Relaxed structures: Fm-3m Au(100) on Immm Na2PtO2(010)

10 cells of Au(100) on 3 of Na2PtO2(010), with [021] along [001]; the film is strained by +2.3% and +1.7% in the plane and −3.8% along its normal. The learned potential PET-MAD placed the film on the substrate, for up to three pairs of terminations. DFT then relaxed up to 6 Å on each side of the interface, with the rest of the substrate held and the rest of the film rigid, and the same atoms of each slab alone.

The interface (Au60Na48O48Pt24), relaxed in r2SCAN+rVV10:
180
Lattice="0 9.351 0 -9.4078 0 0 0 0 43.2" pbc="T T F"
Na -7.84 1.813 7.449
Na -4.704 1.813 7.449
Na -1.568 1.813 7.449
O -6.272 3.378 7.435
O -3.136 3.378 7.435
O 0 3.378 7.435
O -6.273 5.975 7.429
O -3.137 5.975 7.429
O -0.001 5.975 7.429
Pt -7.842 4.676 7.471
Pt -4.706 4.676 7.471
Pt -1.57 4.676 7.471
Na -7.838 7.54 7.453
Na -4.702 7.54 7.453
Na -1.566 7.54 7.453
Pt -6.274 9.349 9.631
Pt -3.138 9.349 9.631
Pt -0.002 9.349 9.631
O -7.843 1.315 9.674
O -4.707 1.315 9.674
O -1.571 1.315 9.674
Na -6.276 3.062 9.708
Na -3.14 3.062 9.708
Na -0.004 3.062 9.708
Na -6.271 6.29 9.708
Na -3.135 6.29 9.708
Na 0.001 6.29 9.708
O -7.841 8.034 9.674
O -4.705 8.034 9.674
O -1.569 8.034 9.674
Na -7.84 1.646 11.963
Na -4.704 1.646 11.963
Na -1.568 1.646 11.963
O -6.272 3.351 11.963
O -3.136 3.351 11.963
O 0 3.351 11.963
Pt -7.84 4.676 11.963
Pt -4.704 4.676 11.963
Pt -1.568 4.676 11.963
O -6.272 6 11.963
O -3.136 6 11.963
O 0 6 11.963
Na -7.84 7.705 11.963
Na -4.704 7.705 11.963
Na -1.568 7.705 11.963
Pt -6.272 0 14.232
Pt -3.136 0 14.232
Pt 0 0 14.232
O -7.84 1.325 14.232
O -4.704 1.325 14.232
O -1.568 1.325 14.232
Na -6.272 3.03 14.232
Na -3.136 3.03 14.232
Na 0 3.03 14.232
Na -6.272 6.321 14.232
Na -3.136 6.321 14.232
Na 0 6.321 14.232
O -7.84 8.026 14.232
O -4.704 8.026 14.232
O -1.568 8.026 14.232
Na -7.84 1.646 16.502
Na -4.704 1.646 16.502
Na -1.568 1.646 16.502
O -6.272 3.351 16.502
O -3.136 3.351 16.502
O 0 3.351 16.502
Pt -7.84 4.676 16.502
Pt -4.704 4.676 16.502
Pt -1.568 4.676 16.502
O -6.272 6 16.502
O -3.136 6 16.502
O 0 6 16.502
Na -7.84 7.705 16.502
Na -4.704 7.705 16.502
Na -1.568 7.705 16.502
Pt -9.406 0.002 18.746
Pt -3.137 0.002 18.747
O -1.568 1.319 18.739
O -1.568 8.035 18.736
Pt -6.271 0.002 18.758
O -7.839 1.32 18.763
O -4.704 1.32 18.77
Na -9.403 3.044 18.781
Na -6.269 3.044 18.794
Na -3.141 3.042 18.78
Na -9.403 6.312 18.779
Na -6.273 6.31 18.794
Na -3.141 6.31 18.782
O -7.839 8.034 18.764
O -4.704 8.034 18.763
Na -7.828 1.653 21.028
Na -4.704 1.65 21.047
Na -1.56 1.659 20.979
Na -7.84 7.707 21.038
Na -4.715 7.705 21.03
Na -1.577 7.698 20.974
O -9.407 3.363 21.062
O -6.27 3.362 21.089
O -3.137 3.364 21.056
Pt -7.839 4.678 21.071
Pt -4.705 4.68 21.07
Pt -1.568 4.679 21.06
O -6.274 5.996 21.088
O -3.138 5.995 21.065
O 0.001 5.994 21.055
O -1.574 1.298 23.171
O -1.566 8.066 23.163
Pt -3.134 0.004 23.26
Pt -0.005 0.009 23.254
O -7.833 1.306 23.259
O -4.691 1.305 23.303
Na -3.058 3.013 23.336
Na -0.082 6.359 23.329
O -7.854 8.06 23.284
O -4.716 8.057 23.263
Pt -6.274 0.006 23.358
Na -9.349 2.937 23.353
Na -6.21 3.001 23.404
Na -6.34 6.355 23.399
Na -3.198 6.428 23.357
Au -7.699 4.267 25.764
Au -4.846 5.033 25.755
Au -0.176 0.454 25.938
Au -6.781 1.393 25.897
Au -1.15 3.302 25.943
Au -1.989 5.974 25.934
Au -5.766 7.903 25.9
Au -2.958 8.825 25.934
Au -3.98 2.293 25.953
Au -8.566 6.993 25.963
Au -8.644 2.327 27.841
Au -3.899 6.96 27.84
Au -4.877 0.42 27.891
Au -2.052 1.369 27.883
Au -5.883 3.237 27.85
Au -3.05 4.156 27.901
Au -0.096 5.125 27.906
Au -6.659 6.054 27.855
Au -1.089 7.913 27.883
Au -7.667 8.87 27.893
Au -0.158 0.441 29.872
Au -6.749 1.371 29.878
Au -3.929 2.294 29.872
Au -1.091 3.246 29.855
Au -7.674 4.182 29.859
Au -4.871 5.105 29.859
Au -2.049 6.037 29.854
Au -8.619 6.992 29.871
Au -5.797 7.917 29.877
Au -2.981 8.845 29.873
Au -4.862 0.435 31.85
Au -2.04 1.37 31.85
Au -8.625 2.305 31.85
Au -5.803 3.24 31.85
Au -2.981 4.175 31.85
Au -0.158 5.11 31.85
Au -6.744 6.045 31.85
Au -3.921 6.981 31.85
Au -1.099 7.916 31.85
Au -7.685 8.851 31.85
Au -0.158 0.433 33.846
Au -6.744 1.368 33.846
Au -3.921 2.303 33.846
Au -1.099 3.238 33.846
Au -7.684 4.173 33.846
Au -4.862 5.108 33.846
Au -2.04 6.043 33.846
Au -8.625 6.978 33.846
Au -5.803 7.914 33.846
Au -2.981 8.849 33.846
Au -4.86 0.434 35.806
Au -2.038 1.369 35.806
Au -8.624 2.304 35.806
Au -5.801 3.239 35.806
Au -2.979 4.175 35.806
Au -0.157 5.11 35.806
Au -6.742 6.045 35.806
Au -3.92 6.98 35.806
Au -1.097 7.915 35.806
Au -7.683 8.85 35.806

The strained slab of Fm-3m Au(100) alone (Au60), relaxed in r2SCAN+rVV10:
60
Lattice="0 9.351 0 -9.4078 0 0 0 0 23.04" pbc="T T F"
Au -0.155 0.439 6.569
Au -6.742 1.371 6.571
Au -3.923 2.305 6.573
Au -1.096 3.242 6.571
Au -7.68 4.173 6.571
Au -4.865 5.108 6.571
Au -2.034 6.044 6.571
Au -8.619 6.979 6.57
Au -5.804 7.917 6.57
Au -2.981 8.849 6.573
Au -4.865 0.432 8.532
Au -2.039 1.37 8.53
Au -8.626 2.302 8.533
Au -5.805 3.236 8.535
Au -2.981 4.172 8.53
Au -0.157 5.109 8.53
Au -6.744 6.044 8.533
Au -3.92 6.976 8.528
Au -1.098 7.916 8.527
Au -7.687 8.85 8.532
Au -0.163 0.432 10.529
Au -6.746 1.367 10.53
Au -3.922 2.303 10.527
Au -1.102 3.241 10.527
Au -7.686 4.174 10.528
Au -4.864 5.109 10.527
Au -2.042 6.046 10.526
Au -8.628 6.978 10.526
Au -5.805 7.914 10.527
Au -2.983 8.849 10.525
Au -4.864 0.433 12.515
Au -2.042 1.368 12.515
Au -8.627 2.303 12.515
Au -5.805 3.238 12.515
Au -2.983 4.173 12.515
Au -0.16 5.108 12.515
Au -6.746 6.043 12.515
Au -3.923 6.978 12.515
Au -1.101 7.913 12.515
Au -7.687 8.849 12.515
Au -0.16 0.431 14.512
Au -6.745 1.366 14.512
Au -3.923 2.301 14.512
Au -1.101 3.236 14.512
Au -7.686 4.171 14.512
Au -4.864 5.106 14.512
Au -2.042 6.041 14.512
Au -8.627 6.976 14.512
Au -5.805 7.912 14.512
Au -2.982 8.847 14.512
Au -4.862 0.432 16.471
Au -2.04 1.367 16.471
Au -8.626 2.302 16.471
Au -5.803 3.237 16.471
Au -2.981 4.173 16.471
Au -0.158 5.108 16.471
Au -6.744 6.043 16.471
Au -3.922 6.978 16.471
Au -1.099 7.913 16.471
Au -7.685 8.848 16.471
